Relaxed surfaces of CoGaGe (F-43m)

Miller indices refer to the conventional cell with roughly a = 5.6 Å. A slab's termination, or an adsorbate's site, needn't be the most stable one. Unless it was free, the lattice is the bulk crystal's, which may come from another functional.

A (111) slab (5 Co, 5 Ga and 5 Ge atoms), relaxed in r2SCAN with the first 5 atoms held:
15
Lattice="3.9498 0 0 -1.9749 3.4206 0 0 0 28.5324" pbc="T T F"
Ge 1.975 1.14 11.847
Ga 0 2.28 13.46
Co 1.975 1.14 14.266
Ge 0 0 15.072
Ga 1.975 1.14 16.685
Ga 1.975 1.14 7.149
Co 0 0 7.902
Ge 0 2.28 8.591
Ga 0 0 10.285
Co 0 2.28 11.035
Co 0 0 17.474
Ge 0 2.28 18.288
Ga 0 0 19.909
Co 0 2.28 20.685
Ge 1.975 1.14 21.383

A (110) slab (8 Co, 8 Ga and 8 Ge atoms), relaxed in r2SCAN:
24
Lattice="3.9498 0 0 0 5.5858 0 0 0 27.8442" pbc="T T F"
Ga 1.975 1.398 7.011
Co 0 5.554 7.022
Ge 1.975 4.242 7.07
Ge 0 1.377 8.942
Co 1.975 2.797 8.991
Ga 0 4.204 8.971
Ga 1.975 1.385 10.943
Co 0 0 10.966
Ge 1.975 4.193 10.955
Ge 0 1.384 12.947
Co 1.975 2.786 12.906
Ga 0 4.196 12.946
Ga 1.975 1.403 14.898
Ge 1.975 4.176 14.897
Co 0 5.579 14.938
Ge 0 1.4 16.89
Co 1.975 2.792 16.878
Ga 0 4.178 16.901
Co 0 0.004 18.853
Ga 1.975 1.411 18.873
Ge 1.975 4.17 18.902
Ge 0 1.449 20.774
Co 1.975 2.761 20.822
Ga 0 4.191 20.833

A (331) slab (10 Co, 10 Ga and 10 Ge atoms), relaxed in r2SCAN with the first 12 atoms held:
30
Lattice="3.9498 0 0 1.9749 8.6083 0 0 0 26.194" pbc="T T F"
Ga 1.975 2.265 10.854
Co 3.95 0.906 11.175
Ge 3.95 8.155 11.495
Ga 3.95 5.437 12.136
Co 1.975 4.078 12.456
Ge 3.95 2.718 12.777
Ga 0 0 13.417
Co 3.95 7.249 13.738
Ge 1.975 5.89 14.058
Ga 1.975 3.171 14.699
Co 3.95 1.812 15.019
Ge 1.975 0.453 15.34
Ga 1.975 1.397 7.103
Co 1.975 8.588 7.375
Ge 3.951 7.325 7.676
Ga 3.949 4.496 8.236
Co 1.975 3.194 8.66
Ge 3.951 1.799 8.922
Ga 1.975 7.711 9.571
Co 3.95 6.342 9.874
Ge 1.976 5.001 10.213
Ga 3.948 6.35 15.977
Co 1.974 4.995 16.316
Ge 3.95 3.615 16.639
Ga 3.949 0.909 17.235
Co 3.949 8.128 17.6
Ge 1.975 6.853 17.856
Ga 1.975 4.048 18.542
Co 3.95 2.678 18.814
Ge 1.976 1.367 19.071

A (211) slab (20 Co, 20 Ga and 20 Ge atoms), relaxed in r2SCAN with the first 24 atoms held:
60
Lattice="7.8995 0 0 0 9.6749 0 0 0 24.2818" pbc="T T F"
Co 1.975 0 10.431
Co 5.925 0 10.431
Ge 1.975 2.419 10.431
Ge 5.925 2.419 10.431
Ga 1.975 7.256 10.431
Ga 5.925 7.256 10.431
Ga 0 4.031 11.571
Ga 3.95 4.031 11.571
Co 0 6.45 11.571
Co 3.95 6.45 11.571
Ge 0 8.869 11.571
Ge 3.95 8.869 11.571
Ga 1.975 0.806 12.711
Ga 5.925 0.806 12.711
Co 1.975 3.225 12.711
Co 5.925 3.225 12.711
Ge 1.975 5.644 12.711
Ge 5.925 5.644 12.711
Co 0 0 13.851
Co 3.95 0 13.851
Ge 0 2.419 13.851
Ge 3.95 2.419 13.851
Ga 0 7.256 13.851
Ga 3.95 7.256 13.851
Co 0 0.04 7.055
Co 3.95 0.04 7.055
Ge 0 2.335 7.153
Ge 3.95 2.335 7.153
Ga 0 7.264 7.161
Ga 3.95 7.264 7.161
Ga 1.975 4.065 7.989
Ga 5.925 4.065 7.989
Ge 1.975 8.942 8.089
Ge 5.925 8.942 8.089
Co 1.975 6.447 8.159
Co 5.925 6.447 8.159
Ga 0 0.795 9.313
Ga 3.95 0.795 9.313
Co 0 3.26 9.27
Co 3.95 3.26 9.27
Ge 0 5.659 9.317
Ge 3.95 5.659 9.317
Ge 1.975 8.867 14.792
Ge 5.925 8.867 14.792
Ga 1.975 4.117 14.996
Ga 5.925 4.117 14.996
Co 1.975 6.655 15.543
Co 5.925 6.655 15.543
Co 0 3.114 16.112
Co 3.95 3.114 16.112
Ga 0 0.722 16.228
Ga 3.95 0.722 16.228
Ge 0 5.429 16.17
Ge 3.95 5.429 16.17
Ge 1.975 2.155 17.049
Ge 5.925 2.155 17.049
Ga 0 7.833 16.974
Ga 3.95 7.833 16.974
Co 1.975 9.269 16.996
Co 5.925 9.269 16.996
